Relaxed point defects in MgSe (P63mc)

Each is one defect in a periodic cell, named by the atoms that it adds and removes. Nearby atoms may have rearranged, and its site needn't be the most stable one. Unless it was free, the lattice is the bulk crystal's, which may come from another functional.

Li in place of one Mg atom (LiMg23Se24, charge +2, atomic moments summing to 0.6 μB), relaxed in r2SCAN+rVV10:
48
Lattice="8.4203 0 -6.7891 -4.2102 7.2922 -6.7891 4.2102 7.2922 6.7891" pbc="T T T"
Mg 4.23 4.878 -10.16
Mg 6.228 8.525 -10.084
Se 4.195 4.946 -7.591
Se 2.125 8.558 -7.614
Se 6.265 8.466 -7.531
Mg 2.082 6.163 -6.751
Mg 6.339 6.057 -6.707
Mg 8.397 9.522 -6.677
Mg 4.235 9.771 -6.748
Mg 6.456 13.144 -6.711
Mg 3.751 2.751 -6.558
Mg 0.409 9.994 -6.571
Li 8.588 2.774 -6.507
Se -2.129 6.135 -4.195
Se 2.128 6.116 -4.207
Se -0.047 9.658 -4.164
Se 4.185 9.782 -4.173
Se 6.362 13.422 -4.207
Se 4.184 2.418 -4.114
Se 8.418 2.499 -4.132
Se 6.31 6.092 -4.148
Se 8.457 9.715 -4.106
Mg 4.228 12.236 -3.452
Mg 6.37 1.255 -3.385
Mg 4.201 4.9 -3.372
Mg 6.295 8.534 -3.421
Mg -0.009 12.08 -3.353
Mg 8.396 4.894 -3.305
Mg 0.003 4.999 -3.344
Mg 2.112 8.512 -3.343
Se 1.201 0.815 -1.151
Se 11.511 8.131 -1.172
Se 4.186 12.322 -0.895
Se -0.022 4.886 -0.817
Se 4.177 4.91 -0.808
Se 2.112 8.465 -0.777
Se 6.288 8.551 -0.839
Se 0.008 11.863 -0.806
Se 8.434 4.951 -0.736
Mg 4.157 9.852 -0.203
Mg 2.05 6.059 0.039
Mg 6.286 6.141 -0.018
Mg 1.994 13.114 0.098
Se 4.244 9.961 2.35
Se 2.123 6.072 2.648
Se 6.255 6.062 2.557
Mg 2.263 8.587 3.022
Mg 6.169 8.543 3.081

Li in place of one Mg atom (LiMg23Se24, charge +3), relaxed in r2SCAN+rVV10:
48
Lattice="8.4203 0 -6.7891 -4.2102 7.2922 -6.7891 4.2102 7.2922 6.7891" pbc="T T T"
Mg 1.854 8.349 -9.933
Se 6.173 8.575 -7.883
Se 4.236 4.828 -7.596
Se 2.222 8.5 -7.44
Mg 8.262 9.807 -7.039
Mg 6.253 6.216 -6.866
Mg 2.182 6.06 -6.665
Mg 0.13 9.744 -6.708
Mg 4.285 9.838 -6.697
Mg 6.415 13.423 -6.646
Se 6.938 1.612 -6.533
Mg 4.387 2.537 -6.495
Se 8.024 2.234 -4.436
Se 8.231 9.742 -4.443
Se -2.239 5.955 -4.322
Se 6.192 6.104 -4.286
Se 2.053 6.078 -4.071
Se -0.084 9.693 -4.146
Se 4.19 9.657 -4.135
Se 6.205 13.295 -4.116
Se 4.083 2.43 -3.966
Mg -2.233 8.387 -3.676
Mg -0.117 4.822 -3.514
Mg 8.253 4.885 -3.516
Mg 8.317 12.063 -3.376
Mg 4.169 4.879 -3.284
Mg 2.047 8.521 -3.315
Mg 6.312 8.471 -3.32
Mg 4.135 12.05 -3.303
Se -0.056 5.075 -0.96
Se 8.557 4.92 -0.922
Se -0.021 12.271 -0.941
Se 2.351 1.115 -0.79
Se 6.622 8.522 -0.76
Se 4.321 4.895 -0.726
Se 2.163 8.601 -0.655
Se 4.332 12.103 -0.746
Li 0.619 2.78 -0.483
Mg 2.128 6.052 -0.154
Mg 2.163 13.249 -0.092
Mg 6.468 6.086 0.018
Mg 4.478 9.688 0.042
Mg 1.986 8.513 2.14
Se 1.977 5.99 2.442
Se 6.299 5.997 2.589
Se 4.178 9.651 2.621
Mg 4.115 4.879 3.276
Mg 6.213 8.375 3.451
